Relaxed structures from a DFT study of Ti on Si's site at the Si core of the Frank partial of vacancy type in SiC (P63mc)

They can include metastable forms and reference structures, such as a clean host or a free molecule. Learned potentials proposed many of the starting structures, and made any amorphous part.

The defect in the dipole's cell (C360Si359Ti, charge -2), relaxed in r2SCAN:
720
Lattice="15.9459 -19.0004 0.0069 16.0182 19.0004 0.1043 0 0 12.3107" pbc="T T T"
Si 19.474 -8.431 0.045
C 14.195 -6.488 0.045
C 21.253 -8.995 0.051
Si 24.798 -8.032 0.068
C 19.48 -6.545 0.061
C 24.799 -6.163 0.07
Si 15.982 -5.927 0.058
Si 21.236 -5.859 0.065
C 16.03 -4.058 0.085
C 21.25 -3.999 0.077
C 10.708 -3.709 0.06
Si 17.796 -3.432 0.085
Si 12.548 -3.336 0.089
C 17.868 -1.563 0.105
Si 16.131 -0.932 0.124
Si 21.346 -0.897 0.087
C 16.109 0.931 0.139
C 21.232 0.92 0.098
Si 19.522 1.548 0.111
C 8.985 2.864 0.114
C 14.286 3.411 0.139
C 19.481 3.422 0.103
Si 10.73 3.747 0.142
Si 21.248 3.975 0.088
Si 16.029 4.056 0.12
C 10.686 5.606 0.108
Si 7.117 5.748 0.064
C 16.007 5.931 0.103
Si 12.457 6.378 0.107
Si 17.772 6.568 0.094
C 7.128 7.655 0.064
C 12.467 8.256 0.091
C 17.767 8.463 0.082
Si 10.659 8.687 0.084
Si 15.992 9.078 0.085
C 10.662 10.567 0.07
C 12.687 -1.51 0.163
Si 10.978 -0.869 0.218
Si 14.381 1.551 0.173
C 11.037 0.919 0.275
Si 9.218 1.023 0.387
Si 6.353 0.229 1.225
C 7.998 -3.321 1.408
Si 4.457 -2.308 1.428
C 4.494 -0.358 1.357
C 16.787 -16.753 1.49
C 18.62 -14.2 1.527
C 13.236 -14.04 1.521
Si 15.03 -13.49 1.527
C 15.044 -11.57 1.549
C 9.73 -11.108 1.53
Si 13.284 -10.827 1.545
C 7.945 -8.393 1.509
Si 11.513 -8.151 1.544
C 6.165 -5.678 1.482
Si 7.97 -5.229 1.466
C 2.63 -2.904 1.46
Si 0.79 0.322 1.454
C 25.324 0.399 1.466
C 6.348 2.285 1.481
Si 2.663 2.877 1.481
Si 20.406 -13.517 1.55
C 20.403 -11.587 1.575
Si 18.608 -10.994 1.564
C 18.599 -9.094 1.579
C 13.266 -8.932 1.558
C 23.924 -8.745 1.604
Si 16.83 -8.454 1.575
Si 22.118 -8.3 1.594
C 16.845 -6.566 1.595
C 22.117 -6.434 1.604
C 11.519 -6.267 1.557
Si 18.612 -5.931 1.602
Si 13.339 -5.832 1.586
Si 23.863 -5.698 1.609
C 18.647 -4.061 1.62
C 13.396 -3.982 1.624
C 23.84 -3.881 1.612
Si 15.183 -3.416 1.628
Si 20.4 -3.393 1.618
Si 9.816 -3.013 1.602
Si 25.493 -2.966 1.606
C 29.114 -2.933 1.602
C 20.489 -1.539 1.633
Si 24.229 -1.09 1.553
Si 18.731 -0.928 1.643
C 30.903 -0.307 1.586
Si 27.197 0.519 1.576
Si 22.145 1.493 1.633
C 27.373 2.512 1.609
Si 29.185 3.02 1.609
Si 8.035 3.308 1.628
C 22.07 3.364 1.627
Si 23.866 3.754 1.616
Si 18.639 4.052 1.644
C 8.028 5.219 1.615
C 23.929 5.627 1.618
C 13.369 5.843 1.649
C 18.637 5.932 1.634
Si 25.746 5.982 1.624
Si 9.776 6.1 1.639
Si 15.125 6.537 1.641
Si 20.419 6.497 1.626
C 9.797 7.984 1.625
Si 7.982 8.379 1.605
C 15.122 8.424 1.626
C 20.417 8.386 1.618
Si 23.993 8.71 1.621
Si 13.329 8.945 1.627
Si 18.657 9.072 1.619
C 13.318 10.844 1.613
C 18.642 10.973 1.608
Si 11.509 11.307 1.608
Si 22.203 11.408 1.606
Si 16.859 11.632 1.609
C 11.495 13.22 1.602
C 16.843 13.554 1.597
Si 13.217 14.095 1.601
Si 18.639 14.171 1.587
Si 14.973 16.756 1.585
C 15.273 -1.552 1.664
Si 13.548 -0.914 1.698
C 13.558 0.928 1.725
C 18.668 0.932 1.654
Si 16.944 1.563 1.672
C 11.674 3.323 1.691
C 16.885 3.441 1.659
Si 13.406 3.991 1.675
C 9.947 -1.18 1.788
Si 11.822 1.508 1.787
C 8.761 -0.071 2.037
C 7.281 -0.563 2.608
Si 7.18 -2.514 2.902
Si 3.565 0.304 2.931
C 14.046 -16.693 3.04
Si 15.872 -16.1 3.036
Si 8.846 -7.857 3.047
C 8.832 -5.953 3.023
Si 5.313 -4.952 3.014
C 5.346 -3.006 2.976
C 1.724 -0.326 2.978
C 3.588 2.237 3.01
Si 5.403 2.908 3.03
C 15.916 -14.173 3.061
Si 17.712 -13.556 3.07
Si 12.374 -13.312 3.064
C 17.719 -11.636 3.096
C 12.382 -11.391 3.079
Si 15.942 -10.969 3.091
Si 21.265 -10.882 3.121
Si 10.633 -10.58 3.071
C 15.936 -9.073 3.108
C 21.253 -8.995 3.128
C 10.6 -8.682 3.076
Si 14.178 -8.367 3.102
Si 19.475 -8.428 3.123
Si 24.798 -8.033 3.145
C 14.196 -6.488 3.122
C 19.484 -6.54 3.139
C 24.799 -6.165 3.146
Si 15.983 -5.927 3.136
Si 21.241 -5.851 3.143
Si 10.66 -5.574 3.094
Si 26.519 -5.254 3.148
C 10.708 -3.709 3.138
C 26.491 -3.326 3.148
Si 28.16 -2.322 3.142
C 28.067 -0.274 3.139
Si 29.959 0.352 3.13
Ti 24.412 1.092 3.144
C 5.384 4.872 3.081
Si 7.117 5.748 3.142
C 7.128 7.656 3.142
C 10.663 10.567 3.148
C 21.304 10.841 3.147
Si 14.174 11.556 3.15
Si 19.54 11.581 3.144
C 14.148 13.495 3.14
C 19.529 13.504 3.128
Si 15.929 14.188 3.134
C 15.907 16.116 3.123
Si 17.728 16.749 3.104
C 16.03 -4.058 3.162
C 21.261 -3.983 3.155
Si 17.796 -3.432 3.162
Si 12.548 -3.336 3.166
Si 23.003 -3.28 3.151
C 17.868 -1.561 3.182
C 12.687 -1.51 3.24
C 23.185 -1.353 3.155
Si 16.131 -0.931 3.201
Si 21.348 -0.885 3.171
C 16.108 0.932 3.218
C 21.221 0.931 3.189
Si 19.509 1.554 3.194
C 8.985 2.864 3.191
C 24.67 3.082 3.159
Si 26.524 3.284 3.155
C 14.286 3.412 3.217
C 19.476 3.426 3.185
Si 10.73 3.747 3.22
Si 21.243 3.973 3.176
Si 16.029 4.056 3.199
C 26.596 5.226 3.163
C 10.686 5.606 3.185
C 21.272 5.844 3.167
C 16.007 5.931 3.181
Si 23.077 6.306 3.161
Si 12.457 6.377 3.185
Si 17.772 6.567 3.173
C 23.076 8.193 3.159
C 12.467 8.256 3.169
C 17.767 8.463 3.161
Si 10.66 8.687 3.162
Si 21.323 8.944 3.156
Si 15.992 9.078 3.162
C 15.974 10.981 3.15
Si 10.978 -0.869 3.296
Si 14.38 1.551 3.251
C 11.037 0.919 3.352
Si 9.219 1.023 3.465
Si 6.353 0.229 4.303
C 4.494 -0.358 4.434
Si 7.97 -5.229 4.544
C 7.998 -3.321 4.485
C 2.63 -2.904 4.538
Si 4.457 -2.308 4.505
Si 0.789 0.322 4.53
C 16.787 -16.753 4.567
C 18.62 -14.2 4.604
C 13.236 -14.04 4.599
Si 15.03 -13.49 4.604
Si 20.406 -13.517 4.628
C 15.044 -11.57 4.625
C 9.73 -11.108 4.607
Si 18.608 -10.994 4.64
Si 13.284 -10.827 4.621
C 13.266 -8.931 4.633
C 7.945 -8.393 4.586
Si 11.513 -8.151 4.62
C 11.519 -6.267 4.633
C 6.165 -5.678 4.56
C 6.348 2.285 4.559
Si 2.663 2.877 4.558
C 20.403 -11.587 4.652
C 18.599 -9.094 4.655
C 23.924 -8.745 4.681
Si 16.83 -8.454 4.652
Si 22.118 -8.3 4.671
C 16.845 -6.566 4.672
C 22.117 -6.434 4.681
Si 18.612 -5.931 4.679
Si 13.339 -5.832 4.663
Si 23.863 -5.699 4.683
C 18.647 -4.061 4.697
C 13.396 -3.982 4.701
C 23.84 -3.882 4.687
Si 15.183 -3.416 4.706
Si 20.4 -3.394 4.697
Si 9.816 -3.013 4.68
Si 25.493 -2.965 4.691
C 29.114 -2.933 4.68
C 15.273 -1.552 4.741
C 20.489 -1.54 4.709
Si 18.731 -0.928 4.721
C 30.903 -0.307 4.662
Si 27.198 0.517 4.709
C 18.666 0.932 4.737
Si 22.153 1.491 4.746
C 27.374 2.512 4.694
Si 29.185 3.02 4.689
Si 8.035 3.308 4.705
C 16.885 3.441 4.739
C 22.072 3.362 4.722
Si 23.867 3.756 4.705
Si 18.639 4.052 4.728
C 8.028 5.219 4.692
C 23.929 5.628 4.703
C 13.369 5.843 4.726
C 18.637 5.932 4.714
Si 25.746 5.983 4.705
Si 9.776 6.1 4.717
Si 15.125 6.537 4.719
Si 20.419 6.497 4.708
C 9.797 7.984 4.703
Si 7.982 8.379 4.683
C 15.122 8.424 4.704
C 20.417 8.386 4.697
Si 23.993 8.71 4.698
Si 13.329 8.945 4.705
Si 18.657 9.072 4.698
C 13.318 10.844 4.69
C 18.642 10.973 4.686
Si 11.509 11.307 4.686
Si 22.203 11.408 4.684
Si 16.859 11.632 4.686
C 11.495 13.221 4.68
C 16.843 13.554 4.674
Si 13.217 14.095 4.679
Si 18.639 14.171 4.664
Si 14.973 16.756 4.663
Si 24.23 -1.088 4.752
Si 13.548 -0.914 4.775
C 25.329 0.396 4.821
C 13.558 0.928 4.803
Si 16.944 1.563 4.753
C 11.674 3.322 4.769
Si 13.406 3.991 4.753
C 9.947 -1.18 4.865
Si 11.822 1.508 4.865
C 8.761 -0.071 5.114
C 7.281 -0.563 5.686
Si 7.18 -2.514 5.98
Si 3.566 0.304 6.008
C 14.051 -16.692 6.118
Si 15.874 -16.099 6.114
C 15.918 -14.171 6.138
Si 17.713 -13.555 6.147
Si 12.381 -13.301 6.142
Si 10.636 -10.577 6.147
Si 8.846 -7.856 6.124
C 8.832 -5.953 6.1
Si 5.313 -4.952 6.092
C 5.346 -3.005 6.053
C 1.724 -0.326 6.055
C 3.588 2.237 6.087
Si 5.403 2.908 6.107
C 17.719 -11.635 6.173
C 12.387 -11.383 6.158
Si 15.943 -10.969 6.168
Si 21.265 -10.882 6.199
C 15.936 -9.072 6.185
C 21.253 -8.995 6.205
C 10.601 -8.68 6.153
Si 14.178 -8.366 6.178
Si 19.474 -8.431 6.2
Si 24.798 -8.032 6.222
C 14.195 -6.487 6.199
C 19.48 -6.545 6.216
C 24.799 -6.163 6.221
Si 15.982 -5.927 6.213
Si 21.236 -5.859 6.222
Si 10.66 -5.574 6.171
Si 26.521 -5.251 6.227
C 16.029 -4.058 6.24
C 21.25 -3.999 6.233
C 10.708 -3.709 6.215
Si 17.796 -3.432 6.24
Si 12.548 -3.336 6.244
Si 22.989 -3.306 6.235
C 26.495 -3.327 6.228
Si 28.165 -2.321 6.223
C 23.14 -1.425 6.249
C 28.102 -0.273 6.229
Si 29.97 0.352 6.213
C 24.709 3.093 6.241
Si 26.539 3.313 6.234
C 5.384 4.872 6.159
C 26.607 5.246 6.242
Si 7.117 5.748 6.219
C 21.274 5.846 6.25
Si 23.076 6.314 6.24
C 7.128 7.655 6.219
C 23.076 8.198 6.237
C 12.467 8.256 6.246
C 17.767 8.463 6.239
Si 10.659 8.687 6.24
Si 21.322 8.946 6.235
Si 15.992 9.078 6.24
C 10.662 10.567 6.226
C 21.304 10.842 6.224
C 15.974 10.981 6.228
Si 14.174 11.556 6.227
Si 19.539 11.582 6.222
C 14.148 13.495 6.218
C 19.529 13.504 6.206
Si 15.929 14.188 6.212
C 15.908 16.116 6.2
Si 17.729 16.75 6.181
C 17.868 -1.563 6.26
C 12.687 -1.51 6.318
Si 16.131 -0.932 6.279
Si 21.346 -0.897 6.253
C 16.109 0.931 6.298
C 21.232 0.919 6.276
Si 24.449 1.251 6.294
Si 19.522 1.547 6.275
Si 14.381 1.551 6.33
C 8.985 2.864 6.269
C 14.286 3.411 6.295
C 19.481 3.422 6.266
Si 10.73 3.747 6.297
Si 21.25 3.973 6.262
Si 16.029 4.056 6.278
C 10.686 5.606 6.263
C 16.007 5.931 6.26
Si 12.457 6.378 6.262
Si 17.772 6.568 6.252
Si 10.978 -0.869 6.373
C 11.037 0.919 6.43
Si 9.218 1.023 6.542
Si 6.353 0.229 7.38
C 4.494 -0.358 7.511
C 16.789 -16.753 7.645
C 6.165 -5.677 7.637
Si 7.97 -5.229 7.621
C 7.998 -3.32 7.563
C 2.631 -2.903 7.615
Si 4.457 -2.308 7.583
Si 0.793 0.323 7.609
C 6.348 2.285 7.636
Si 2.664 2.878 7.636
C 18.62 -14.199 7.682
C 13.241 -14.034 7.677
Si 15.033 -13.487 7.682
Si 20.406 -13.517 7.705
C 15.046 -11.567 7.703
C 20.403 -11.587 7.73
C 9.733 -11.098 7.685
Si 18.608 -10.994 7.718
Si 13.287 -10.822 7.699
C 18.599 -9.095 7.734
C 13.267 -8.928 7.711
Si 16.83 -8.455 7.73
C 7.945 -8.39 7.663
Si 22.119 -8.301 7.749
Si 11.513 -8.15 7.697
C 16.843 -6.567 7.75
C 11.519 -6.266 7.711
Si 13.339 -5.832 7.74
C 30.913 -0.307 7.742
Si 18.639 14.171 7.742
Si 14.976 16.756 7.741
C 23.925 -8.745 7.759
C 22.118 -6.436 7.759
Si 18.61 -5.933 7.757
Si 23.867 -5.702 7.763
C 18.644 -4.064 7.775
C 13.396 -3.983 7.779
C 23.845 -3.889 7.767
Si 15.182 -3.416 7.783
Si 20.397 -3.398 7.775
Si 9.817 -3.013 7.758
Si 25.487 -2.947 7.766
C 29.117 -2.935 7.758
C 15.272 -1.553 7.819
C 20.482 -1.545 7.789
Si 24.222 -1.055 7.781
Si 18.73 -0.931 7.8
C 25.316 0.465 7.796
Si 27.198 0.529 7.772
C 18.673 0.929 7.814
Si 22.232 1.472 7.797
Si 16.95 1.562 7.831
C 27.382 2.526 7.769
Si 29.19 3.026 7.766
Si 8.035 3.308 7.783
C 11.673 3.322 7.846
C 22.103 3.347 7.791
C 16.887 3.44 7.817
Si 23.888 3.788 7.781
Si 13.406 3.991 7.831
Si 18.641 4.049 7.805
C 8.028 5.219 7.77
C 23.936 5.647 7.778
C 13.368 5.843 7.804
C 18.638 5.93 7.792
Si 25.756 5.997 7.782
Si 9.776 6.1 7.795
Si 15.125 6.537 7.796
Si 20.419 6.497 7.786
C 9.797 7.983 7.78
Si 7.982 8.379 7.76
C 15.121 8.424 7.782
C 20.416 8.387 7.775
Si 23.994 8.714 7.776
Si 13.329 8.945 7.782
Si 18.657 9.072 7.775
C 13.318 10.844 7.768
C 18.642 10.974 7.764
Si 11.51 11.307 7.764
Si 22.203 11.409 7.761
Si 16.859 11.632 7.764
C 11.496 13.22 7.759
C 16.843 13.554 7.752
Si 13.218 14.094 7.757
C 9.947 -1.18 7.943
Si 13.548 -0.914 7.853
C 13.557 0.927 7.881
Si 11.822 1.507 7.942
C 8.761 -0.071 8.192
C 7.281 -0.563 8.763
C 5.346 -3.005 9.131
Si 7.18 -2.514 9.058
C 1.727 -0.325 9.134
Si 3.567 0.304 9.086
C 14.052 -16.691 9.195
Si 15.875 -16.099 9.191
C 15.919 -14.171 9.216
Si 17.714 -13.555 9.225
Si 12.386 -13.295 9.219
C 12.391 -11.378 9.235
Si 15.943 -10.968 9.247
Si 10.638 -10.573 9.226
C 10.601 -8.677 9.232
Si 8.847 -7.855 9.202
C 8.832 -5.952 9.178
Si 10.66 -5.574 9.25
Si 5.313 -4.951 9.169
C 3.589 2.237 9.165
Si 5.403 2.908 9.185
C 5.384 4.872 9.237
C 17.72 -11.635 9.251
Si 21.265 -10.882 9.277
C 15.936 -9.072 9.263
C 21.252 -8.996 9.283
Si 14.178 -8.366 9.257
Si 19.473 -8.431 9.278
Si 24.799 -8.034 9.3
C 14.195 -6.487 9.278
C 19.48 -6.546 9.294
C 24.801 -6.167 9.301
Si 15.981 -5.928 9.291
Si 21.236 -5.859 9.299
Si 26.52 -5.249 9.303
C 16.028 -4.059 9.318
C 21.252 -4 9.31
C 10.708 -3.709 9.293
Si 17.794 -3.434 9.317
Si 12.548 -3.336 9.322
Si 22.992 -3.305 9.306
C 26.493 -3.324 9.303
Si 28.165 -2.321 9.297
C 17.865 -1.564 9.338
C 23.149 -1.424 9.309
Si 21.351 -0.896 9.326
C 28.102 -0.271 9.294
Si 29.972 0.352 9.286
C 21.256 0.918 9.343
Si 24.462 1.271 9.293
Si 19.538 1.541 9.348
C 8.984 2.864 9.347
C 24.724 3.115 9.311
Si 26.547 3.324 9.309
C 19.488 3.418 9.34
Si 21.261 3.961 9.329
C 26.614 5.258 9.319
C 10.686 5.606 9.341
Si 7.117 5.748 9.297
C 21.277 5.839 9.322
C 16.006 5.931 9.337
Si 23.077 6.318 9.316
Si 12.457 6.377 9.34
Si 17.771 6.568 9.328
C 7.128 7.656 9.297
C 23.076 8.201 9.314
C 12.467 8.255 9.324
C 17.766 8.463 9.316
Si 10.66 8.686 9.318
Si 21.322 8.949 9.312
Si 15.992 9.078 9.318
C 10.663 10.566 9.303
C 21.304 10.844 9.302
C 15.974 10.981 9.305
Si 14.175 11.556 9.305
Si 19.539 11.582 9.3
C 14.149 13.494 9.296
C 19.529 13.505 9.284
Si 15.93 14.188 9.29
C 15.909 16.115 9.278
Si 17.73 16.75 9.259
C 12.687 -1.511 9.396
Si 16.13 -0.933 9.357
C 16.109 0.931 9.374
Si 14.381 1.551 9.407
C 14.285 3.411 9.372
Si 10.73 3.747 9.375
Si 16.028 4.056 9.354
Si 10.978 -0.87 9.451
C 11.036 0.919 9.508
Si 9.218 1.023 9.62
Si 6.353 0.229 10.458
C 7.998 -3.32 10.641
C 4.494 -0.358 10.59
C 16.789 -16.753 10.723
C 7.945 -8.39 10.742
C 6.165 -5.677 10.715
Si 7.97 -5.229 10.699
C 2.631 -2.903 10.694
Si 4.457 -2.308 10.661
Si 0.793 0.323 10.687
C 6.348 2.285 10.714
Si 2.664 2.878 10.714
C 18.62 -14.199 10.76
C 13.241 -14.034 10.754
Si 15.033 -13.488 10.76
Si 20.406 -13.517 10.783
C 15.046 -11.567 10.782
C 20.403 -11.587 10.808
C 9.733 -11.098 10.762
Si 18.608 -10.994 10.796
Si 13.287 -10.822 10.777
C 18.599 -9.095 10.812
C 13.267 -8.928 10.791
C 23.925 -8.745 10.837
Si 16.83 -8.455 10.808
Si 22.119 -8.301 10.827
Si 11.513 -8.15 10.777
C 16.843 -6.567 10.828
C 22.118 -6.436 10.837
C 11.519 -6.266 10.79
Si 18.61 -5.933 10.834
Si 13.339 -5.832 10.819
Si 23.867 -5.702 10.839
C 23.845 -3.889 10.843
Si 9.817 -3.013 10.835
Si 25.488 -2.949 10.842
C 29.117 -2.934 10.834
Si 24.223 -1.058 10.831
C 30.913 -0.306 10.818
C 25.314 0.464 10.796
Si 27.198 0.528 10.822
C 27.381 2.526 10.844
Si 29.19 3.025 10.842
Si 23.887 3.789 10.848
C 8.028 5.219 10.848
Si 7.983 8.379 10.838
C 13.318 10.844 10.846
C 18.642 10.974 10.841
Si 11.51 11.307 10.841
Si 22.203 11.409 10.839
Si 16.859 11.632 10.842
C 11.496 13.22 10.835
C 16.843 13.554 10.83
Si 13.218 14.094 10.834
Si 18.639 14.171 10.82
Si 14.976 16.756 10.818
C 18.644 -4.064 10.853
C 13.396 -3.983 10.857
Si 15.182 -3.416 10.861
Si 20.396 -3.398 10.85
C 15.272 -1.553 10.897
C 20.481 -1.545 10.863
Si 13.548 -0.914 10.931
Si 18.73 -0.931 10.874
C 18.673 0.929 10.887
Si 22.225 1.475 10.89
Si 16.949 1.562 10.905
Si 8.035 3.308 10.861
C 11.673 3.322 10.924
C 22.102 3.348 10.868
C 16.887 3.44 10.892
Si 13.406 3.991 10.908
Si 18.641 4.05 10.876
C 23.936 5.647 10.853
C 13.368 5.843 10.882
C 18.638 5.931 10.866
Si 25.756 5.997 10.857
Si 9.776 6.1 10.872
Si 15.125 6.537 10.874
Si 20.419 6.497 10.857
C 9.797 7.983 10.858
C 15.121 8.424 10.86
C 20.416 8.387 10.851
Si 23.994 8.714 10.854
Si 13.329 8.945 10.86
Si 18.657 9.072 10.852
C 9.947 -1.18 11.021
C 13.557 0.927 10.958
Si 11.822 1.507 11.02
C 8.761 -0.071 11.27
C 7.281 -0.563 11.841
Si 7.18 -2.514 12.135
Si 5.313 -4.952 12.247
C 5.346 -3.005 12.209
C 1.725 -0.326 12.212
Si 3.566 0.304 12.165
C 3.588 2.237 12.243
C 14.05 -16.692 12.272
Si 15.874 -16.099 12.269
C 15.918 -14.172 12.294
Si 17.713 -13.555 12.303
Si 12.381 -13.302 12.296
C 17.719 -11.635 12.329
C 12.387 -11.384 12.312
Si 15.943 -10.969 12.325
Si 10.635 -10.577 12.305
C 15.936 -9.073 12.342
C 10.6 -8.68 12.31
Si 14.178 -8.366 12.336
Si 8.846 -7.856 12.281
C 8.832 -5.953 12.256
Si 10.66 -5.574 12.328
Si 24.455 1.251 12.294
Si 5.403 2.908 12.263
C 5.384 4.872 12.314
Si 17.729 16.75 12.337
Si 21.265 -10.882 12.355
Si 26.521 -5.252 12.379
Si 22.988 -3.307 12.377
C 26.495 -3.328 12.378
Si 28.165 -2.321 12.372
C 23.14 -1.425 12.369
C 28.1 -0.273 12.36
Si 29.97 0.352 12.359
C 24.706 3.092 12.383
Si 26.538 3.313 12.385
C 26.606 5.245 12.395
C 21.273 5.847 12.395
Si 23.076 6.314 12.393
C 23.076 8.198 12.392
Si 21.322 8.946 12.389
C 21.304 10.842 12.379
C 15.974 10.981 12.383
Si 14.174 11.556 12.383
Si 19.54 11.582 12.377
C 14.149 13.495 12.374
C 19.529 13.504 12.362
Si 15.929 14.188 12.368
C 15.908 16.116 12.356
